Relaxed structures: P63/mmc Mg(0001) on P63/mmc MnTe(0001)

7 cells of Mg(0001) on 4 of MnTe(0001), with [1-540] along [11-20]; the film is strained by −1.1% and −1.1% in the plane and +0.6% along its normal. The learned potential PET-MAD placed the film on the substrate, for up to three pairs of terminations. DFT then relaxed up to 6 Å on each side of the interface, with the rest of the substrate held and the rest of the film rigid, and the same atoms of each slab alone.

The interface (Mg35Mn28Te28), relaxed in r2SCAN+rVV10:
91
Lattice="-8.2253 0 0 4.1127 -7.1233 0 0 0 50.4" pbc="T T F"
Te -2.343 -6.098 7.238
Te -4.399 -2.536 7.238
Mn -2.469 -3.793 8.785
Mn -4.526 -0.231 8.785
Mn -3.897 -6.995 9.235
Mn -5.954 -3.433 9.235
Te 0.024 -4.733 10.441
Te -2.032 -1.171 10.441
Te -4.117 -4.749 10.963
Te -6.174 -1.188 10.963
Mn 0.094 -7.059 12.38
Mn -1.962 -3.497 12.38
Mn 1.962 -3.613 12.511
Mn -0.094 -0.051 12.511
Te -2.056 -5.936 14.185
Te 2.056 -5.936 14.185
Te -4.113 -2.374 14.185
Te 0 -2.374 14.185
Mn -2.056 -3.562 15.828
Mn 2.056 -3.562 15.828
Mn -4.113 0 15.828
Mn 0 0 15.828
Te -4.113 -4.749 17.471
Te 0 -4.749 17.471
Te -6.169 -1.187 17.471
Te -2.056 -1.187 17.471
Mn -2.056 -3.562 19.113
Mn 2.056 -3.562 19.113
Mn -4.113 0 19.113
Mn 0 0 19.113
Te -2.056 -5.936 20.756
Te 2.056 -5.936 20.756
Te -4.113 -2.374 20.756
Te 0 -2.374 20.756
Mn -2.056 -3.562 22.399
Mn 2.056 -3.562 22.399
Mn -4.113 0 22.399
Mn 0 0 22.399
Te -4.113 -4.749 24.042
Te 0 -4.749 24.042
Te -6.169 -1.187 24.042
Te -2.056 -1.187 24.042
Mn -2.113 -3.559 25.703
Mn -6.134 -3.537 25.701
Mn -4.133 -0.053 25.71
Mn -0.036 -0.002 25.657
Te -2.027 -5.918 27.293
Te -4.076 -2.352 27.331
Te -0.119 -2.411 27.37
Te 1.926 -6.012 27.476
Mn -6.132 -3.529 28.715
Mn -4.076 -7.051 28.756
Mn -1.601 -3.937 29.33
Mn -0.204 -6.582 29.456
Te -6.4 -1.308 30.349
Te -4.151 -4.677 30.4
Mg -0.382 -4.945 31.963
Mg 1.92 -6.999 32.333
Mg -2.762 -2.933 32.436
Mg 0.058 -1.966 32.51
Mg -3.32 -6.081 32.716
Mg -5.766 -3.912 32.667
Mg -4.988 -0.802 32.7
Mg 1.256 -5.392 35.072
Mg -1.079 -3.373 35.1
Mg -0.526 -0.279 35.112
Mg -1.642 -6.37 35.187
Mg -4.02 -4.337 35.189
Mg -6.378 -2.28 35.169
Mg -3.386 -1.334 35.174
Mg 1.872 -7.053 37.721
Mg -3.416 -6.035 37.721
Mg -0.479 -5.018 37.721
Mg -5.766 -4 37.721
Mg -2.829 -2.982 37.721
Mg 0.109 -1.965 37.721
Mg -5.179 -0.947 37.721
Mg -1.653 -6.377 40.33
Mg 1.285 -5.359 40.33
Mg -4.003 -4.341 40.33
Mg -1.065 -3.324 40.33
Mg -6.353 -2.306 40.33
Mg -3.415 -1.289 40.33
Mg -0.477 -0.271 40.33
Mg 1.871 -7.054 42.96
Mg -3.417 -6.037 42.96
Mg -0.479 -5.019 42.96
Mg -5.767 -4.002 42.96
Mg -2.829 -2.984 42.96
Mg 0.108 -1.966 42.96
Mg -5.179 -0.949 42.96

The strained slab of P63/mmc Mg(0001) alone (Mg35), relaxed in r2SCAN+rVV10:
35
Lattice="-8.2253 0 0 4.1127 -7.1233 0 0 0 24" pbc="T T F"
Mg 1.867 -7.079 6.721
Mg -3.42 -6.061 6.721
Mg -0.482 -5.043 6.721
Mg -5.77 -4.026 6.722
Mg -2.832 -3.008 6.723
Mg 0.105 -1.991 6.722
Mg -5.183 -0.973 6.722
Mg -1.684 -6.384 9.399
Mg 1.254 -5.367 9.399
Mg -4.034 -4.349 9.4
Mg -1.096 -3.331 9.399
Mg -6.384 -2.313 9.399
Mg -3.446 -1.296 9.399
Mg -0.509 -0.278 9.399
Mg 1.857 -7.061 11.998
Mg -3.43 -6.043 11.998
Mg -0.493 -5.026 11.998
Mg -5.78 -4.008 11.998
Mg -2.843 -2.99 11.998
Mg 0.095 -1.973 11.998
Mg -5.193 -0.955 11.998
Mg -1.667 -6.385 14.607
Mg 1.271 -5.367 14.607
Mg -4.017 -4.349 14.607
Mg -1.079 -3.332 14.607
Mg -6.367 -2.314 14.607
Mg -3.429 -1.297 14.607
Mg -0.492 -0.279 14.607
Mg 1.857 -7.062 17.237
Mg -3.431 -6.045 17.237
Mg -0.493 -5.027 17.237
Mg -5.781 -4.01 17.237
Mg -2.843 -2.992 17.237
Mg 0.094 -1.974 17.237
Mg -5.194 -0.957 17.237
